Relaxed surfaces of Sr3AgZn (P21/m)

Miller indices refer to the conventional cell with roughly a = 8.7 Å, b = 4.4 Å, c = 9.2 Å, beta = 110.3°. A slab's termination, or an adsorbate's site, needn't be the most stable one. Unless it was free, the lattice is the bulk crystal's, which may come from another functional.

A (100) slab (4 Ag, 12 Sr and 4 Zn atoms), relaxed in PBEsol:
20
Lattice="4.5133 0 0 0 9.172 0 0 0 29.4248" pbc="T T F"
Sr 3.385 7.486 7.735
Sr 1.128 3.812 7.915
Ag 1.128 0.419 8.572
Zn 3.385 4.967 10.098
Sr 3.385 1.682 10.318
Zn 1.128 4.117 11.083
Sr 1.128 7.373 11.133
Sr 1.128 1.618 13.283
Sr 3.385 4.899 13.533
Ag 3.385 8.46 13.502
Ag 1.128 3.839 15.922
Sr 1.128 7.4 15.892
Sr 3.385 1.509 16.142
Sr 3.385 4.926 18.292
Zn 3.385 8.182 18.342
Sr 1.128 1.444 19.106
Zn 1.128 7.332 19.327
Ag 3.385 2.708 20.853
Sr 3.385 8.487 21.51
Sr 1.128 4.812 21.69

A (001) slab (4 Ag, 12 Sr and 4 Zn atoms), relaxed in PBEsol:
20
Lattice="4.5133 0 0 0 8.7141 0 0 0 31.2623" pbc="T T F"
Sr 3.385 8.507 7.658
Sr 1.128 3.276 8.898
Ag 3.385 5.668 9.211
Zn 3.385 1.393 10.614
Sr 1.128 7.438 10.669
Zn 1.128 1.8 11.807
Sr 3.385 4.368 12.163
Sr 3.385 0.002 13.648
Ag 1.128 6.206 13.931
Sr 1.128 2.934 15.037
Sr 3.385 5.781 16.226
Ag 3.385 2.509 17.331
Sr 1.128 8.712 17.614
Sr 1.128 4.346 19.099
Zn 3.385 6.914 19.455
Sr 3.385 1.276 20.593
Zn 1.128 7.322 20.648
Ag 1.128 3.046 22.051
Sr 3.385 5.438 22.364
Sr 1.128 0.207 23.605

A (101) slab (6 Ag, 18 Sr and 6 Zn atoms), relaxed in PBEsol:
30
Lattice="4.5133 0 0 0 14.7451 0 0 0 30.123" pbc="T T F"
Sr 1.128 1.788 8.08
Sr 1.128 10.535 8.584
Sr 1.128 6.435 9.003
Zn 3.385 3.85 9.499
Ag 1.128 13.756 10.089
Ag 3.385 8.726 10.232
Zn 1.128 3.651 10.637
Sr 3.385 1.082 11.183
Sr 3.385 11.916 11.362
Sr 3.385 5.685 12.252
Sr 1.128 9.033 12.684
Sr 1.128 2.792 13.79
Sr 1.128 13.627 14.122
Zn 3.385 11.091 14.537
Ag 1.128 6.066 14.765
Ag 3.385 1.029 15.358
Zn 1.128 10.749 15.586
Sr 3.385 8.213 16.001
Sr 3.385 4.302 16.333
Sr 3.385 12.807 17.439
Sr 1.128 1.41 17.871
Sr 1.128 9.924 18.761
Sr 1.128 6.013 18.94
Zn 3.385 3.444 19.486
Ag 1.128 13.114 19.891
Ag 3.385 8.084 20.034
Zn 1.128 3.245 20.624
Sr 3.385 0.66 21.12
Sr 3.385 11.305 21.539
Sr 3.385 5.307 22.043

A (10-1) slab (4 Ag, 12 Sr and 4 Zn atoms), relaxed in PBEsol:
20
Lattice="4.5133 0 0 0 10.1342 0 0 0 28.0835" pbc="T T F"
Sr 3.385 1.516 7.786
Ag 3.385 7.371 8.255
Sr 1.128 4.998 8.418
Sr 1.128 9.072 9.621
Zn 1.128 2.156 10.07
Zn 3.385 3.318 10.449
Sr 3.385 6.54 11.333
Sr 3.385 0.557 12.357
Sr 1.128 3.778 12.94
Ag 1.128 8.296 12.931
Sr 3.385 7.164 15.144
Ag 3.385 2.646 15.153
Sr 1.128 0.251 15.727
Sr 1.128 4.402 16.75
Zn 1.128 7.624 17.635
Zn 3.385 8.786 18.014
Sr 3.385 1.87 18.462
Sr 3.385 5.945 19.666
Ag 1.128 3.571 19.828
Sr 1.128 9.426 20.298
